Relaxed crystal structures

Y4Rh7Sb6 (Im-3m), relaxed in r2SCAN:
{"group": "Im-3m", "cell": {"a": 8.746}, "sites": [["Y", "8c", 0.25, 0.25, 0.25], ["Rh", "2a", 0, 0, 0], ["Rh", "12d", 0.25, 0, 0.5], ["Sb", "12e", 0.3185, 0, 0]]}

Sr2Rh4SnSb3 (P-4m2), relaxed in r2SCAN:
{"group": "P-4m2", "cell": {"a": 4.529, "c": 10.736}, "sites": [["Sr", "2g", 0, 0.5, 0.2484], ["Rh", "1a", 0, 0, 0], ["Rh", "1b", 0.5, 0.5, 0], ["Rh", "2g", 0, 0.5, 0.6282], ["Sn", "1c", 0.5, 0.5, 0.5], ["Sb", "1d", 0, 0, 0.5], ["Sb", "2g", 0, 0.5, 0.8722]]}

Rh3Pb2Sb (Cmcm), relaxed in r2SCAN:
{"group": "Cmcm", "cell": {"a": 12.087, "b": 6.966, "c": 5.732}, "sites": [["Rh", "4a", 0, 0, 0], ["Rh", "8e", 0.3493, 0, 0], ["Pb", "8g", 0.1731, 0.1619, 0.25], ["Sb", "4c", 0, 0.6791, 0.25]]}

SrRh2SnSb (P4/nmm), relaxed in r2SCAN:
{"group": "P4/nmm", "origin": 2, "cell": {"a": 4.489, "c": 10.916}, "sites": [["Sr", "2c", 0.25, 0.25, 0.2479], ["Rh", "2a", 0.75, 0.25, 0], ["Rh", "2c", 0.25, 0.25, 0.6326], ["Sn", "2b", 0.75, 0.25, 0.5], ["Sb", "2c", 0.25, 0.25, 0.8723]]}

Rh5PbSb3 (Cmcm), relaxed in r2SCAN:
{"group": "Cmcm", "cell": {"a": 4.144, "b": 13.471, "c": 12.897}, "sites": [["Pb", "4c", 0, 0.2467, 0.25], ["Rh", "4a", 0, 0, 0], ["Rh", "8f", 0, 0.1906, 0.5729], ["Rh", "8f", 0, 0.4437, 0.1346], ["Sb", "4c", 0, 0.942, 0.25], ["Sb", "8f", 0, 0.3771, 0.5522]]}

Ca4Rh7Sb6 (Im-3m), relaxed in r2SCAN:
{"group": "Im-3m", "cell": {"a": 8.745}, "sites": [["Ca", "8c", 0.25, 0.25, 0.25], ["Rh", "2a", 0, 0, 0], ["Rh", "12d", 0.25, 0, 0.5], ["Sb", "12e", 0.32, 0, 0]]}
